Relaxed structures: I4/mmm In(110) on P6/mmm CoSn(10-10)

8 cells of In(110) on 4 of CoSn(10-10), with [1-1-1] along [1-213]; the film is strained by +1.0% and −2.1% in the plane and +1.5% along its normal. The learned potential PET-MAD placed the film on the substrate, for up to three pairs of terminations. DFT then relaxed up to 6 Å on each side of the interface, with the rest of the substrate held and the rest of the film rigid, and the same atoms of each slab alone.

The interface (Co36In40Sn36), relaxed in r2SCAN+rVV10:
112
Lattice="4.1743 5.2309 0 -8.3486 10.4619 0 0 0 38.4" pbc="T T F"
Sn -2.09 5.23 7.36
Sn 2.084 5.23 7.36
Sn -6.265 10.461 7.36
Sn -2.09 10.461 7.36
Co -0.002 1.232 8.292
Co -0.004 3.998 8.292
Co -4.177 6.463 8.292
Co -0.002 6.463 8.292
Co -4.178 9.229 8.292
Co -0.004 9.229 8.292
Co -4.177 11.694 8.292
Co -4.178 14.46 8.292
Sn 2.085 2.615 8.789
Sn -2.09 7.846 8.789
Sn 2.085 7.846 8.789
Sn -2.09 13.077 8.789
Co -0.002 2.618 10.398
Co -4.176 7.849 10.398
Co -0.002 7.849 10.398
Co -4.176 13.08 10.398
Sn -4.169 5.232 10.485
Sn 0.006 5.232 10.485
Sn -8.343 10.463 10.485
Sn -4.169 10.463 10.485
Sn -2.088 2.616 11.898
Sn 2.086 2.616 11.898
Sn -6.262 7.847 11.898
Sn -2.088 7.847 11.898
Co 0 1.308 12.69
Co 0 3.923 12.69
Co -4.174 6.539 12.69
Co 0 6.539 12.69
Co -4.174 9.154 12.69
Co 0 9.154 12.69
Co -4.174 11.77 12.69
Co -4.174 14.385 12.69
Sn -2.087 5.231 13.445
Sn 2.087 5.231 13.445
Sn -6.261 10.462 13.445
Sn -2.087 10.462 13.445
Sn -0.004 2.615 14.924
Sn -4.171 7.84 14.923
Sn -0.002 7.842 14.927
Sn -4.174 13.076 14.921
Co -0.001 0.001 14.957
Co -0.001 5.232 14.96
Co -4.173 10.458 14.958
Co 0.001 10.456 14.96
Sn -2.089 5.205 16.477
Sn 2.085 5.213 16.474
Sn -6.26 10.437 16.469
Sn -2.085 10.43 16.469
Co -0.001 1.333 17.171
Co -0.003 3.881 17.174
Co -4.17 6.558 17.176
Co -0.004 6.563 17.182
Co -4.168 9.103 17.171
Co -0.005 9.104 17.18
Co -4.172 11.791 17.169
Co -4.172 14.344 17.169
Sn -6.259 13.04 18.018
Sn -2.085 13.038 18.021
Sn -2.09 7.804 18.069
Sn 2.083 7.808 18.054
Sn -4.168 10.489 19.344
Sn 0.02 0.057 19.358
Sn -0.008 5.277 19.367
Sn -0.045 10.492 19.356
Co 0.009 2.663 19.516
Co -4.192 7.87 19.538
Co -4.17 13.121 19.509
Co -0.002 7.879 19.557
In 2.113 3.659 20.901
In -2.123 3.782 20.94
In -6.241 8.897 20.918
In -2.105 8.882 21.014
In -0.115 1.799 21.931
In -4.174 6.836 21.925
In -4.092 12.1 21.877
In 0.111 6.908 21.968
In 2.189 5.488 23.524
In -7.104 10.082 23.497
In -0.756 4.341 23.652
In -4.031 9.72 23.726
In 0.286 9.746 23.775
In -6.148 12.996 23.847
In -1.951 7.511 24.099
In -2.108 12.267 24.098
In 0.862 3.386 26.333
In -1.747 5.348 26.333
In 2.949 6.001 26.333
In -4.356 7.309 26.333
In 0.34 7.963 26.333
In -6.965 9.271 26.333
In -2.269 9.925 26.333
In -4.878 11.886 26.333
In -1.487 3.053 28.676
In 0.6 5.668 28.676
In -2.009 7.63 28.676
In -4.618 9.592 28.676
In 0.078 10.246 28.676
In -7.227 11.553 28.676
In -2.531 12.207 28.676
In -5.14 14.169 28.676
In 0.86 3.383 31.039
In -1.748 5.345 31.039
In 2.948 5.998 31.039
In -4.357 7.306 31.039
In 0.339 7.96 31.039
In -6.966 9.268 31.039
In -2.27 9.922 31.039
In -4.879 11.883 31.039

The strained slab of I4/mmm In(110) alone (In40), relaxed in r2SCAN+rVV10:
40
Lattice="4.1743 5.2309 0 -8.3486 10.4619 0 0 0 23.04" pbc="T T F"
In 0.773 3.419 6.756
In -1.829 5.389 6.753
In 2.856 6.034 6.755
In -4.449 7.338 6.754
In 0.256 8.006 6.754
In -7.051 9.309 6.756
In -2.358 9.961 6.753
In -4.968 11.923 6.755
In -1.566 3.091 9.121
In 0.52 5.706 9.125
In -2.09 7.668 9.119
In -4.695 9.629 9.123
In 0.001 10.281 9.126
In -7.311 11.587 9.125
In -2.61 12.244 9.124
In -5.22 14.202 9.123
In 0.835 3.414 11.524
In -1.774 5.376 11.524
In 2.922 6.03 11.524
In -4.383 7.338 11.524
In 0.313 7.992 11.524
In -6.992 9.299 11.524
In -2.296 9.953 11.524
In -4.904 11.915 11.524
In -1.514 3.082 13.866
In 0.573 5.697 13.866
In -2.036 7.659 13.866
In -4.645 9.62 13.866
In 0.051 10.274 13.866
In -7.254 11.582 13.866
In -2.558 12.236 13.866
In -5.167 14.197 13.866
In 0.834 3.412 16.23
In -1.775 5.373 16.23
In 2.921 6.027 16.23
In -4.384 7.335 16.23
In 0.312 7.989 16.23
In -6.993 9.296 16.23
In -2.297 9.95 16.23
In -4.906 11.912 16.23

The interface (Co36In40Sn36), relaxed in r2SCAN+rVV10:
112
Lattice="4.1743 5.2309 0 -8.3486 10.4619 0 0 0 38.4" pbc="T T F"
Sn 0 2.62 7.234
Sn -4.174 7.851 7.234
Sn 0 7.851 7.234
Sn -4.174 13.082 7.234
Co -0.004 0.004 7.258
Co -4.178 5.235 7.258
Co -0.004 5.235 7.258
Co -4.178 10.466 7.258
Sn -2.091 5.232 8.558
Sn 2.084 5.232 8.558
Sn -6.265 10.463 8.558
Sn -2.091 10.463 8.558
Co -0.001 1.281 9.472
Co -0.003 3.953 9.472
Co -4.175 6.512 9.472
Co -0.001 6.512 9.472
Co -4.177 9.183 9.472
Co -0.003 9.183 9.472
Co -4.175 11.743 9.472
Co -4.177 14.414 9.472
Sn -2.088 2.617 10.178
Sn 2.086 2.617 10.178
Sn -6.263 7.848 10.178
Sn -2.088 7.848 10.178
Co 0 2.619 11.708
Sn -4.17 5.233 11.719
Sn 0.004 5.233 11.719
Co -4.174 7.85 11.708
Co 0 7.85 11.708
Sn -8.345 10.464 11.719
Sn -4.17 10.464 11.719
Co -4.174 13.081 11.708
Sn -2.087 2.615 13.209
Sn 2.087 2.616 13.209
Sn -6.261 7.846 13.209
Sn -2.087 7.846 13.209
Co 0 1.308 13.964
Co 0 3.923 13.964
Co -4.174 6.539 13.964
Co 0 6.539 13.964
Co -4.174 9.154 13.964
Co 0 9.154 13.964
Co -4.174 11.77 13.964
Co -4.174 14.385 13.964
Sn -2.089 5.232 14.749
Sn 2.085 5.231 14.736
Sn -6.258 10.461 14.739
Sn -2.086 10.461 14.744
Sn -0.001 2.624 16.165
Sn -4.173 7.853 16.183
Sn 0 7.856 16.18
Co -8.344 10.465 16.241
Sn -4.176 13.078 16.158
Co -4.174 5.238 16.254
Co -0.008 5.233 16.251
Co -4.174 10.457 16.255
Sn -2.086 5.246 17.829
Sn 2.098 5.237 17.78
Sn -6.264 10.477 17.796
Sn -2.098 10.486 17.807
Co -0.01 1.407 18.41
Co 0.012 3.853 18.422
Co -4.18 6.629 18.419
Co 0.024 6.614 18.409
Co -0.021 9.105 18.426
Co -4.189 11.866 18.402
Co -4.163 14.303 18.4
Co -4.177 9.1 18.464
Sn 2.087 2.632 19.446
Sn -6.261 7.868 19.474
Sn -2.074 7.853 19.473
Sn 2.076 7.855 19.459
In 0.162 5.28 20.613
In -0.086 10.455 20.619
In -4.173 15.68 20.567
In -4.198 10.419 20.652
In -2.061 6.901 22.233
In -2.068 3.449 22.259
In -6.38 11.911 22.274
In -2.46 12.364 22.282
In 2.345 4.402 22.612
In -2.944 9.514 23.605
In -4.358 5.852 23.738
In -0.17 5.069 23.92
In -5.949 9.569 24.03
In -0.044 8.07 24.101
In -0.549 1.56 24.233
In -4.478 12.953 24.454
In 1.585 2.082 26.583
In -1.024 4.044 26.583
In 3.672 4.698 26.583
In -3.633 6.006 26.583
In 1.064 6.659 26.583
In -6.242 7.967 26.583
In -1.545 8.621 26.583
In -4.154 10.583 26.583
In -0.764 1.75 28.925
In 1.323 4.365 28.925
In -1.286 6.327 28.925
In -3.895 8.288 28.925
In 0.801 8.942 28.925
In -6.504 10.25 28.925
In -1.808 10.904 28.925
In -4.417 12.865 28.925
In 1.584 2.079 31.289
In -1.025 4.041 31.289
In 3.671 4.695 31.289
In -3.634 6.003 31.289
In 1.062 6.656 31.289
In -6.243 7.964 31.289
In -1.547 8.618 31.289
In -4.156 10.58 31.289
